Relaxed structures: amorphous Hf84Zn16 oxide

A learned potential made each cell by melting and quenching, and DFT then relaxed it at 0 K.

A cell of the glass, with its volume free (Hf30O66Zn6), relaxed in r2SCAN+rVV10:
102
Lattice="10.6364 0 0 0 10.6364 0 0 0 10.6364" pbc="T T T"
Hf 0.736 3.311 0.059
Zn 3.684 10.177 0.076
O 2.208 7.935 0.507
O 0.179 10.067 0.642
O 4.58 1.249 0.678
O 4.679 5.377 0.663
O 7.845 5.475 0.77
Hf 5.982 6.984 0.911
Hf 7.989 3.332 0.967
O 4.84 8.748 0.995
Hf 9.139 8.883 1.138
Hf 6.252 10.557 1.137
O 1.65 4.738 1.34
O 1.396 1.975 1.602
O 9.886 3.469 1.591
O 7.455 1.519 1.663
O 2.733 10.342 1.787
O 4.742 3.285 1.999
O 7.182 8.916 2.205
Hf 3.137 8.355 2.313
Hf 3.654 5.086 2.384
Hf 0.774 0.119 2.52
Hf 3.602 1.575 2.529
O 4.86 6.856 2.717
O 9.31 7.437 2.713
O 5.156 0.165 2.874
O 7.389 3.985 2.897
O 9.39 10.042 2.866
Zn 8.467 5.598 2.963
O 2.308 6.538 3.043
O 1.175 8.822 3.143
Hf 0.63 3.466 3.159
Zn 8.554 1.169 3.265
O 2.692 3.489 3.284
O 10.406 1.626 3.746
O 10.31 5.176 3.667
Hf 0.465 7.03 3.823
O 2.186 0.825 3.989
Hf 8.121 8.629 4.087
O 3.858 8.728 4.199
O 4.629 4.907 4.32
O 4.542 2.006 4.394
Hf 6.279 3.402 4.494
O 7.278 6.587 4.485
O 7.232 1.602 4.597
Hf 5.174 7.068 4.8
O 6.266 8.88 4.926
Hf 4.937 10.474 4.873
O 1.151 3.306 5.138
Hf 3.265 3.453 5.261
O 9.436 7.558 5.446
O 8.724 10.037 5.425
Hf 0.964 1.282 5.635
O 1.373 7.049 5.572
Zn 2.407 8.741 5.707
O 7.615 4.13 5.865
O 0.731 9.919 5.981
O 5.138 3.38 6.34
O 3.829 7.149 6.265
O 3.528 10.182 6.285
Hf 7.836 0.947 6.444
Hf 8.197 6.045 6.384
O 5.867 0.507 6.59
O 9.83 1.802 6.613
O 2.639 1.948 6.647
O 2.71 4.688 6.821
O 10.118 5.138 6.915
O 6.142 6.007 6.921
Hf 9.816 9.109 7.022
Hf 1.242 6.075 7.255
Hf 6.349 3.883 7.845
O 7.709 2.357 7.873
Hf 9.6 3.358 7.948
O 5.259 8.69 7.854
O 8.107 10.108 7.869
Hf 4.447 0.007 8.008
O 8.419 7.489 8
O 0.551 7.851 7.997
Hf 4.49 6.625 8.085
Hf 2.95 3.204 8.214
O 8.118 4.91 8.375
O 0.91 3.032 8.541
O 10.507 10.219 8.643
O 4.507 1.975 8.722
O 4.616 4.551 8.746
O 2.557 6.391 8.838
Hf 6.93 8.836 8.97
O 2.768 9.979 9.077
Zn 9.219 0.654 9.572
O 5.782 7.041 9.576
Hf 1.076 8.967 9.688
O 5.717 10.31 9.72
O 10.545 5.089 9.799
Hf 8.877 6.262 9.776
O 9.42 2.547 9.933
O 6.657 3.355 10.059
O 2.745 3.268 10.228
O 10.229 7.638 10.508
Hf 4.755 3.243 10.595
Zn 1.632 6.158 10.632
O 7.725 7.797 10.635
O 8.046 10.195 10.619

A cell of the glass, with its volume free (Hf30O65Zn5), relaxed in r2SCAN+rVV10:
100
Lattice="10.7118 0 0 0 10.7118 0 0 0 10.7118" pbc="T T T"
Zn 9.576 4.176 0.013
O 10.278 10.572 0.027
Hf 3.062 0.823 0.156
Hf 0.3 7.008 0.344
Hf 6.675 3.962 0.511
O 6.85 8.687 0.504
O 4.337 7.673 0.721
O 3.269 2.784 0.822
Hf 8.546 9.856 0.828
O 1.774 5.643 1.033
O 1.778 8.176 0.998
Hf 0.141 1.508 1.129
O 8.31 2.986 1.29
O 0.148 3.507 1.451
O 4.115 5.081 1.701
O 6.91 0.121 1.82
O 9.843 6.101 1.808
Hf 5.394 9.415 1.76
O 1.691 0.632 1.926
O 7.025 5.473 2.015
O 4.161 0.661 2.147
O 5.873 2.867 2.155
Hf 3.084 6.964 2.201
O 9.353 0.649 2.339
O 9.173 8.632 2.325
Hf 7.566 1.767 2.654
Hf 3.883 2.769 2.747
Hf 0.628 4.988 2.758
Hf 8.118 6.98 2.761
O 3.788 8.802 2.894
Zn 5.502 5.347 3.075
O 6.378 8.078 3.176
Zn 10.245 9.845 3.333
O 2.219 3.871 3.397
O 1.454 6.825 3.607
Hf 3.025 10.517 3.758
O 4.156 6.51 3.986
O 1.155 9.919 4.297
O 2.957 1.724 4.382
O 4.793 3.981 4.364
O 10.649 4.332 4.478
O 5.115 10.356 4.518
O 6.978 1.691 4.579
O 8.681 6.716 4.613
O 10.586 1.657 4.821
Hf 5.038 8.279 4.828
O 7.833 4.291 4.926
Hf 1.391 2.929 5.12
O 9.773 9.135 5.202
O 3.19 9.005 5.342
Hf 1.338 8.09 5.493
Hf 6.317 3.348 5.625
Hf 3.862 5.374 5.751
Hf 9.399 5.042 5.905
Hf 6.424 0.291 5.997
O 6.729 8.955 5.961
Hf 10.461 0.178 6.121
O 5.226 6.801 6.238
Hf 8.475 8.019 6.232
O 4.946 1.739 6.429
O 2.276 4.286 6.391
O 0.035 6.622 6.403
O 8.433 0.385 6.559
O 2.54 6.781 6.581
O 1.525 1.596 6.836
O 0.95 9.435 7.039
O 5.083 4.295 7.055
Zn 3.309 1.088 7.199
O 10.57 4.008 7.222
O 8.272 6.142 7.216
O 7.242 2.687 7.31
Hf 1.311 5.733 7.88
O 9.286 8.494 7.972
O 6.198 0.348 8.059
Zn 4.987 6.82 8.14
O 10.283 0.651 8.162
O 4.379 8.746 8.435
Hf 8.246 1.333 8.537
Hf 0.64 2.546 8.521
Hf 5.422 2.679 8.455
O 6.691 7.597 8.8
O 3.798 1.626 9.037
Hf 0.151 9.5 9.002
O 1.821 4.11 9.13
Hf 8.482 6.779 9.113
O 3.328 6.231 9.19
O 1.203 7.648 9.154
Hf 6.086 9.458 9.341
O 9.573 2.641 9.473
O 10.392 5.74 9.517
O 2.07 10.053 9.715
O 7.935 10.424 9.672
O 6.842 2.343 9.846
O 5.08 4.164 9.88
Hf 3.099 8.297 9.903
O 1.319 1.738 10.214
O 7.877 5.202 10.197
O 9.479 8.167 10.422
Hf 3.229 4.614 10.562
O 4.611 10.107 10.647

A cell of the glass, with its volume free (Hf29O64Zn6), relaxed in r2SCAN+rVV10:
99
Lattice="10.4853 0 0 0 10.4853 0 0 0 10.4853" pbc="T T T"
O 7.08 4.598 0.071
O 8.854 6.645 0.144
O 3.606 9.451 0.186
O 2.347 7.082 0.376
O 1.533 0.479 0.539
Hf 5.349 3.414 0.456
O 0.366 5.225 0.539
O 9.486 3.087 0.636
O 5.825 7.097 0.656
Hf 8.784 8.95 0.805
O 9.254 0.447 1.072
O 6.747 2.073 1.092
Hf 2.485 5.082 1.138
O 6.55 9.904 1.093
O 4.236 1.584 1.231
Hf 8.796 4.991 1.313
O 0.199 8.191 1.387
O 1.698 3.136 1.464
Hf 2.017 9.287 1.61
Hf 0.336 1.671 1.802
O 4.228 4.222 1.96
O 7.153 5.493 2.423
Hf 5.49 0.408 2.554
O 8.069 8.302 2.577
Zn 3.198 2.637 2.708
Hf 6.225 7.186 2.669
O 3.672 9.846 2.756
O 1.898 5.707 2.862
O 1.13 0.306 3.008
O 9.622 5.558 3.088
O 4.309 6.895 3.158
O 10.125 2.656 3.532
O 1.692 8.462 3.513
O 5.761 9.044 3.69
O 7.062 0.593 3.812
O 7.182 3.306 3.833
O 4.531 1.777 3.92
Hf 0.549 6.757 3.904
Zn 7.97 5.23 4.156
Zn 3.461 5.383 4.176
Hf 3.745 8.454 4.296
O 9.345 0.117 4.388
O 2.596 3.599 4.393
Hf 8.449 1.937 4.533
Hf 7.798 9.171 4.469
O 7.075 7.158 4.774
Hf 0.683 9.881 4.846
O 9.896 8.175 4.934
Hf 5.517 3.149 5.016
Hf 0.79 3.413 5.15
O 5.218 5.094 5.1
O 2.392 6.874 5.178
Zn 3.384 1.256 5.584
O 1.365 1.371 5.571
O 0.355 5.43 5.589
O 2.625 9.6 5.679
O 7.843 4.962 6.01
O 4.719 7.949 6.071
O 6.974 2.196 6.153
O 9.493 2.711 6.159
O 4.924 0.195 6.29
Hf 6.035 6.424 6.458
O 7.563 9.739 6.472
O 4.256 2.811 6.619
Zn 9.28 6.092 6.772
Hf 1.798 6.417 7.03
O 10.383 10.127 6.96
O 1.43 3.387 7.135
O 3.606 5.533 7.31
Hf 3.809 9.299 7.36
Hf 6.485 0.682 7.491
Hf 8.012 3.59 7.504
O 7.784 7.195 7.529
Hf 0.809 1.333 7.586
O 10.459 7.254 7.824
Hf 8.942 8.943 7.935
O 6.401 5.008 8.001
O 2.513 0.332 8.105
Hf 3.326 3.721 8.149
O 2.515 7.919 8.148
O 9.251 4.784 8.537
O 5.32 7.48 8.619
O 9.743 2.151 8.74
O 6.971 2.37 8.728
O 8.028 0.13 8.847
O 5.078 10.317 8.789
O 1.493 5.358 8.853
O 1.887 2.497 9.312
O 4.471 2.471 9.338
Zn 3.675 6.645 9.295
Hf 7.044 6.352 9.441
Hf 0.294 3.806 9.469
O 10.083 8.94 9.63
O 7.529 8.43 9.679
Hf 3.26 0.937 9.978
O 3.898 4.808 9.979
Hf 0.471 7.091 9.961
Hf 8.177 1.639 10.241
Hf 5.545 8.901 10.21

A cell of the glass, with its volume free (Hf30O66Zn6), relaxed in r2SCAN+rVV10:
102
Lattice="10.8691 0 0 0 10.8691 0 0 0 10.8691" pbc="T T T"
O 9.933 5.525 0.198
O 2.46 7.505 0.192
Hf 7.891 5.08 0.327
O 6.046 6.239 0.469
O 9.587 8.135 0.612
O 6.756 9.093 0.609
O 9.987 0.586 0.693
O 3.84 2.958 0.679
O 3.874 10.121 0.747
Hf 0.007 3.637 0.79
O 1.257 10.321 0.921
Hf 8.707 9.995 0.967
O 8.9 3.339 1.075
Hf 2.829 1.141 1.217
O 6.354 3.544 1.233
O 1.128 2.111 1.599
Hf 5.725 10.563 1.564
Hf 2.339 8.721 1.669
O 7.464 0.668 1.849
Zn 4.996 6.558 2.026
Hf 10.124 6.69 2.003
O 8.213 5.791 2.197
O 0.286 4.906 2.339
O 4.622 1.316 2.392
Hf 0.211 0.351 2.568
Hf 7.915 2.557 2.643
Hf 4.53 3.491 2.564
O 1.057 7.504 2.635
O 3.69 5.267 2.746
O 3.938 8.119 2.711
O 9.664 9.825 2.696
O 2.375 10.836 2.944
O 9.786 1.779 3.228
Zn 1.858 5.7 3.265
O 6.238 3.632 3.64
O 5.494 10.156 3.593
O 6.163 6.977 3.66
O 2.988 2.661 3.757
O 9.329 7.231 3.878
Hf 3.808 0.653 4.243
O 8.553 4.003 4.226
Hf 7.764 5.905 4.219
O 7.703 1.498 4.546
Hf 4.916 8.298 4.485
O 0.46 0.125 4.715
O 1.178 4.958 4.992
Zn 6.673 10.821 5.137
Hf 9.602 0.989 5.178
O 5.233 1.756 5.2
Zn 10.157 4.56 5.193
O 3.566 9.768 5.373
Hf 1.974 3.18 5.497
Hf 6.852 3.135 5.559
O 8.666 9.984 5.607
Hf 9.615 8.147 5.702
O 10.776 2.611 5.759
O 6.58 5.256 5.857
O 6.167 9.092 5.948
O 2.768 1.258 6.01
O 0.544 8.644 5.97
O 8.959 6.116 6.107
O 4.359 7.204 6.14
O 3.672 3.823 6.27
Hf 1.642 10.28 6.423
O 8.439 3.355 6.828
Hf 4.597 5.429 7.071
O 6.528 0.819 7.15
Hf 4.642 1.854 7.172
O 9.184 0.949 7.26
O 5.916 3.543 7.342
Hf 4.701 9.059 7.399
O 1.397 3.311 7.638
O 8.952 8.396 7.618
O 2.62 8.973 7.613
Hf 7.97 10.257 7.706
Hf 10.221 2.568 7.808
Hf 7.79 5.039 7.798
O 0.732 0.456 7.863
O 4.17 0.058 7.971
O 2.853 5.873 8.221
O 9.896 4.568 8.33
O 5.994 6.121 8.343
Hf 0.987 5.014 8.643
O 0.413 6.891 8.616
O 6.441 9.24 8.612
O 4.163 2.808 8.925
Hf 2.268 7.748 9.113
O 4.351 8.064 9.213
Zn 2.331 2.748 9.44
Hf 9.8 8.001 9.425
O 0.694 9.098 9.543
O 7.249 3.945 9.588
O 8.106 6.63 9.567
O 9.044 10.03 9.599
O 10.706 2.267 9.745
Zn 4.153 10.771 9.81
Hf 0.38 0.2 9.95
Hf 6.238 7.593 9.855
O 2.357 0.947 10.098
Hf 5.605 2.857 10.339
O 1.487 4.286 10.383
O 5.705 0.928 10.619

A cell of the glass, with its volume free (Hf30O65Zn5), relaxed in r2SCAN+rVV10:
100
Lattice="10.5932 0 0 0 10.5932 0 0 0 10.5932" pbc="T T T"
O 2.294 4.286 0.174
O 5.318 4.794 0.437
O 3.576 6.664 0.409
Hf 2.363 8.287 0.466
O 0.711 6.895 0.723
O 6.779 10.575 0.7
O 1.53 1.512 0.957
O 4.492 1.818 0.988
O 7.331 2.948 0.955
O 9.948 3.294 0.981
O 8.937 5.662 1.007
O 3.934 9.345 1.141
Hf 0.68 4.826 1.212
O 6.314 7.322 1.204
O 9.534 0.779 1.348
O 9.17 8.189 1.348
O 1.087 9.521 1.415
Hf 5.437 3.342 1.812
Hf 8.197 9.888 1.898
Hf 4.708 6.372 2.043
Hf 7.92 6.761 2.476
Hf 8.679 2.418 2.562
O 2.414 7.5 2.625
Hf 1.063 0.604 2.667
Hf 0.402 8.034 2.73
O 4.029 4.467 2.801
O 6.46 5.28 2.801
Zn 4.239 9.97 2.825
O 1.119 4.414 3.105
O 9.824 6.531 3.343
O 7.346 8.687 3.261
O 7.955 0.664 3.398
O 10.087 9.768 3.423
O 6.475 2.756 3.496
O 10.431 1.946 3.574
O 2.621 1.816 3.671
O 4.784 7.583 3.659
O 8.826 4.046 3.786
O 2.304 9.947 3.884
Hf 2.707 3.931 4.258
O 5.102 10.136 4.409
Zn 6.292 1.026 4.541
O 7.74 6.704 4.543
Hf 2.839 7.992 4.62
Hf 6.992 4.491 4.676
O 0.855 7.729 4.772
O 2.85 5.949 4.991
Hf 6.246 8.207 5.024
Hf 9.155 10.501 5.147
Hf 10.239 3.326 5.212
Hf 9.729 6.715 5.4
Hf 2.334 0.815 5.502
O 8.749 1.905 5.457
O 1.565 2.82 5.706
O 5.837 5.829 5.732
O 7.158 9.999 5.774
O 0.419 0.28 5.928
O 4.043 3.804 5.862
O 6.591 2.928 6.138
O 0.299 5.169 6.086
O 9.465 8.636 6.115
O 8.365 5.049 6.219
O 4.311 7.993 6.15
Hf 4.016 5.845 6.637
O 2.281 9.415 6.627
O 3.91 1.101 6.651
O 6.998 7.736 7.047
O 9.996 3.052 7.233
Hf 4.951 2.649 7.303
O 8.951 0.209 7.449
Hf 8.189 2.186 7.41
Hf 0.373 9.328 7.541
Hf 7.024 5.691 7.565
Hf 7.376 9.584 7.842
Hf 0.779 4.243 8.028
O 5.263 4.778 7.971
O 2.564 5.1 7.956
Hf 3.749 8.95 8.031
O 6.489 1.187 8.241
O 10.424 7.498 8.251
O 7.539 3.881 8.476
O 4.323 6.961 8.459
O 5.626 9.243 8.932
O 1.248 2.491 9.067
O 4.11 3.074 9.094
O 2.183 8.44 9.088
O 0.275 10.318 9.235
O 3.488 0.202 9.306
O 7.764 6.212 9.414
O 8.831 2.123 9.497
O 10.252 5.013 9.505
O 8.281 8.772 9.464
Hf 3.877 5.169 9.621
Hf 9.533 7.201 10.005
Zn 6.506 7.804 9.993
Zn 7.072 1.454 10.125
Hf 10.521 1.348 10.21
Hf 2.975 1.902 10.169
Hf 8.442 4.197 10.244
Zn 5.009 10.388 10.54

A cell of the glass, with its volume free (Hf29O64Zn6), relaxed in r2SCAN+rVV10:
99
Lattice="10.7336 0 0 0 10.7336 0 0 0 10.7336" pbc="T T T"
Hf 0.369 1.144 0.101
Hf 5.934 0.201 0.367
O 2.273 4.663 0.469
O 6.84 6.693 0.532
O 1.556 9.829 0.497
Hf 0.29 5.297 0.574
O 1.538 7.06 0.709
O 7.695 1.082 0.755
O 4.901 4.533 0.765
Hf 6.985 4.752 0.752
O 8.998 4.644 1.042
Hf 3.439 2.893 1.161
Hf 0.079 8.591 1.212
O 4.813 1.526 1.275
O 8.78 9.11 1.32
O 1.954 1.555 1.519
Hf 3.317 6.116 1.71
O 10.401 0.137 1.788
Zn 8.192 7.335 1.769
O 3.481 8.211 1.803
O 6.377 9.89 2.073
O 10.098 6.844 2.161
Hf 8.379 0.181 2.341
O 0.411 4.16 2.336
Hf 1.896 10.566 2.733
O 3.441 4.152 2.754
O 7.172 4.5 2.8
O 4.921 6.535 3.037
Hf 5.048 8.703 2.968
O 0.959 8.76 3.034
Hf 9.257 3.929 3.072
O 8.623 2.028 3.28
O 1.876 6.179 3.387
O 7.18 7.58 3.391
O 3.782 10.312 3.484
Hf 1.82 4.189 3.889
Hf 0.133 7.147 4.038
Hf 6.447 5.78 4.133
O 1.072 0.542 4.263
O 9.559 5.559 4.299
O 7.59 10.617 4.282
O 2.786 2.439 4.71
O 0.093 3.302 4.69
Zn 4.337 0.813 4.835
O 9.605 8.49 4.764
O 5.44 8.709 4.994
O 5.623 2.31 5.075
Hf 7.722 8.712 5.096
Hf 7.696 1.77 5.22
O 8.089 3.762 5.243
O 5.035 5.327 5.52
O 2.434 4.844 5.741
Hf 0.992 1.74 5.829
O 7.047 6.851 5.886
O 9.602 1.258 5.995
Hf 4.116 3.51 5.987
Hf 9.776 4.473 6.14
O 2.945 7.664 6.277
O 0.086 6.298 6.416
Hf 4.906 7.346 6.379
O 4.518 0.426 6.807
O 7.853 9.7 6.855
O 0.952 0.027 6.965
O 2.591 2.424 7.183
Hf 1.905 6.245 7.246
O 7.359 1.43 7.273
O 0.206 3.27 7.308
Zn 1.918 9.23 7.548
Hf 9.718 10.541 7.462
Zn 7.075 5.716 7.616
O 8.798 5.079 7.74
O 10.176 8.633 7.703
O 4.992 3.476 7.753
O 5.352 8.638 7.823
Hf 6.198 10.49 7.778
O 5.312 6.198 8.179
O 2.775 4.897 8.377
Hf 3.485 1.161 8.499
Zn 6.643 2.688 8.454
Hf 9.729 6.865 8.479
O 1.904 7.649 8.719
O 7.781 7.28 8.788
Hf 1.378 3.446 8.923
O 3.095 9.99 8.935
O 5.445 1.047 9.233
O 0.33 5.37 9.195
O 1.56 1.388 9.288
Hf 4.476 4.72 9.444
O 9.814 0.155 9.46
O 6.639 4.167 9.619
Hf 5.964 7.759 9.634
O 7 9.701 9.58
O 3.475 2.872 9.82
Zn 8.789 9.282 10.036
O 9.952 7.598 10.328
O 4.144 6.706 10.36
Hf 2.903 8.493 10.379
O 0.145 3.11 10.549
O 4.847 9.189 10.64
